Relaxed crystal structures

Ba3Pb2BiO9 (P-1), relaxed in r2SCAN:
{"group": "P-1", "cell": {"a": 6.084, "b": 6.086, "c": 13.67, "alpha": 77.36, "beta": 77.33, "gamma": 89.84}, "sites": [["Ba", "2i", 0.0795, 0.5803, 0.8365], ["Ba", "2i", 0.2522, 0.7521, 0.4993], ["Ba", "2i", 0.4152, 0.9138, 0.1649], ["Pb", "1a", 0, 0, 0], ["Pb", "1e", 0.5, 0.5, 0], ["Pb", "2i", 0.3338, 0.3337, 0.3325], ["Bi", "2i", 0.1663, 0.1668, 0.6666], ["O", "2i", 0.0392, 0.5449, 0.3487], ["O", "2i", 0.0613, 0.1086, 0.8307], ["O", "2i", 0.1161, 0.0437, 0.3347], ["O", "2i", 0.211, 0.288, -0.0002], ["O", "2i", 0.2715, 0.2265, 0.5012], ["O", "2i", 0.2936, 0.7948, 0.9862], ["O", "2i", 0.3717, 0.8779, 0.6796], ["O", "2i", 0.3911, 0.4417, 0.1669], ["O", "2i", 0.4496, 0.3784, 0.6658]]}

Ba5InI4 (I4/m), relaxed in r2SCAN:
{"group": "I4/m", "cell": {"a": 11.304, "c": 7.074}, "sites": [["Ba", "2a", 0, 0, 0], ["Ba", "8h", 0.2172, 0.4008, 0], ["In", "2b", 0, 0, 0.5], ["I", "8h", 0.093, 0.6911, 0]]}

Ba5SbI4 (I4/m), relaxed in r2SCAN:
{"group": "I4/m", "cell": {"a": 11.124, "c": 7.003}, "sites": [["Ba", "2a", 0, 0, 0], ["Ba", "8h", 0.2139, 0.3999, 0], ["Sb", "2b", 0, 0, 0.5], ["I", "8h", 0.0954, 0.6953, 0]]}

Ba4SI3 (P2/c), relaxed in r2SCAN:
{"group": "P2/c", "cell": {"a": 8.587, "b": 9.623, "c": 8.234, "beta": 109.03}, "sites": [["Ba", "4g", 0.2094, 0.1083, 0.4966], ["Ba", "4g", 0.2212, 0.3545, 0.9779], ["S", "2e", 0, 0.8772, 0.25], ["I", "2e", 0, 0.375, 0.25], ["I", "2f", 0.5, 0.1237, 0.25], ["I", "2f", 0.5, 0.6244, 0.25]]}

Ba4SI3 (R-3m), relaxed in r2SCAN:
{"group": "R-3m", "cell": {"a": 4.647, "c": 51.163}, "sites": [["S", "3a", 0, 0, 0], ["Ba", "6c", 0, 0, 0.1239], ["I", "6c", 0, 0, 0.2552], ["Ba", "6c", 0, 0, 0.3658], ["I", "3b", 0, 0, 0.5]]}

Ba4OF3 (R-3m), relaxed in r2SCAN:
{"group": "R-3m", "cell": {"a": 3.931, "c": 39.68}, "sites": [["O", "3a", 0, 0, 0], ["Ba", "6c", 0, 0, 0.125], ["F", "6c", 0, 0, 0.2542], ["Ba", "6c", 0, 0, 0.3711], ["F", "3b", 0, 0, 0.5]]}

KBaBi2O6 (I-42m), relaxed in r2SCAN:
{"group": "I-42m", "cell": {"a": 6.026, "c": 8.564}, "sites": [["K", "2a", 0, 0, 0], ["Ba", "2b", 0, 0, 0.5], ["Bi", "4d", 0, 0.5, 0.25], ["O", "4c", 0, 0.5, 0], ["O", "8i", 0.225, 0.225, 0.2527]]}
